Relaxed surfaces of InAs2Al (R3m)

Miller indices refer to the conventional cell with roughly a = 4.2 Å, c = 20.4 Å. A slab's termination, or an adsorbate's site, needn't be the most stable one. Unless it was free, the lattice is the bulk crystal's, which may come from another functional.

A (11-20) slab (7 Al, 14 As and 7 In atoms), relaxed in r2SCAN+rVV10:
28
Lattice="7.1854 0 0 2.3951 6.7889 0 0 0 26.7855" pbc="T T F"
As 4.903 5.827 6.753
As 7.225 2.701 7.105
In 0.292 0.142 7.515
Al 5.055 3.608 7.73
In 5.906 6.725 9.047
Al 8.286 3.321 9.237
As 8.316 5.766 9.209
As 3.496 2.578 9.317
As 4.754 5.792 11.244
As 7.124 2.605 11.339
In 9.517 6.755 11.315
Al 4.73 3.338 11.362
As 3.516 2.593 13.393
Al 8.314 3.335 13.393
As 8.32 5.775 13.393
In 5.907 6.738 13.393
As 7.124 2.605 15.446
Al 4.73 3.338 15.424
As 4.754 5.792 15.542
In 9.517 6.755 15.471
As 3.496 2.578 17.468
Al 8.286 3.321 17.549
As 8.316 5.766 17.577
In 5.906 6.725 17.738
Al 5.055 3.608 19.055
In 0.292 0.142 19.27
As 7.225 2.701 19.68
As 4.903 5.827 20.032

A (01-18) slab (7 Al, 14 As and 7 In atoms), relaxed in r2SCAN+rVV10 with the first 12 atoms held:
28
Lattice="4.1485 0 0 0 11.742 0 0 0 26.9816" pbc="T T F"
As 0 1.424 11.324
In 2.074 2.966 11.43
Al 2.074 8.824 11.412
As 0 7.421 11.503
As 2.074 10.234 13.402
In 0 0.035 13.507
Al 0 5.893 13.489
As 2.074 4.49 13.58
As 0 7.303 15.479
Al 2.074 2.962 15.566
In 2.074 8.846 15.584
As 0 1.558 15.657
As 0 7.236 6.835
As 0 1.279 7.237
In 2.074 8.551 7.609
Al 2.074 2.432 7.854
As 2.074 4.418 9.221
In 0 6.014 9.202
Al 0 11.739 9.327
As 2.074 10.365 9.48
As 2.074 4.357 17.602
As 2.074 10.475 17.646
Al 0 0.101 17.707
In 0 5.943 17.735
Al 2.074 8.593 19.174
In 2.074 2.421 19.316
As 0 7.494 19.879
As 0 1.053 19.983

A (10-11) slab (8 Al, 16 As and 8 In atoms), relaxed in r2SCAN+rVV10 with the first 12 atoms held:
32
Lattice="7.199 0 0 2.3906 7.9451 0 0 0 27.143" pbc="T T F"
Al 4.777 2.895 11.132
Al 5.972 6.868 11.132
As 3.683 1.058 12.439
As 4.878 5.031 12.439
In 1.198 1.806 12.897
In 2.393 5.778 12.897
As 7.076 0.037 14.246
As 8.272 4.01 14.246
Al 4.777 0.729 14.67
Al 5.972 4.701 14.67
As 4.878 2.864 15.977
As 6.074 6.837 15.977
As 7.307 5.167 6.839
As 8.018 7.577 6.866
Al 3.912 0.819 8.08
Al 5.239 5.089 8.087
As 3.733 3.214 8.824
As 4.651 7.254 9.037
In 8.325 4.079 9.092
In 6.883 0.011 9.225
As 7.093 2.247 10.55
As 8.254 6.116 10.71
In 2.377 3.609 16.479
In 3.611 7.564 16.486
As 2.215 5.857 17.835
As 1.069 1.8 17.854
Al 5.966 2.544 18.267
Al 7.062 6.537 18.258
As 5.069 0.615 19.595
As 6.262 4.645 19.595
In 3.708 4.7 19.638
In 2.927 2.003 19.682

A (11-23) slab (7 Al, 14 As and 7 In atoms), relaxed in r2SCAN+rVV10 with the first 10 atoms held:
28
Lattice="7.1854 0 0 -1.1976 7.0987 0 0 0 27.9402" pbc="T T F"
As 0 1.311 11.907
Al 4.79 2.016 12.123
As 4.79 4.348 12.835
In 2.395 5.283 13.121
As 3.593 0.705 13.891
Al 1.198 1.409 14.107
As 1.198 3.742 14.819
In 5.988 4.677 15.105
As 0 0.098 15.875
Al 4.79 0.803 16.09
In 0.821 0.039 7.871
As 0.186 2.614 7.887
As 4.738 5.575 8.562
Al 5.192 3.182 8.722
In 2.24 6.483 8.939
As 3.575 1.874 9.964
Al 1.172 2.675 10.155
As 1.173 5.011 10.832
In 5.879 5.9 11.061
As 4.933 3.117 16.867
In 2.408 3.846 17.153
As 2.245 6.47 17.642
Al 1.14 0.264 18.119
As 1.487 2.482 19.196
In 5.238 3.855 19.396
Al 4.794 0.235 19.453
As 5.793 6.353 19.985
As 3.585 2.093 20.568
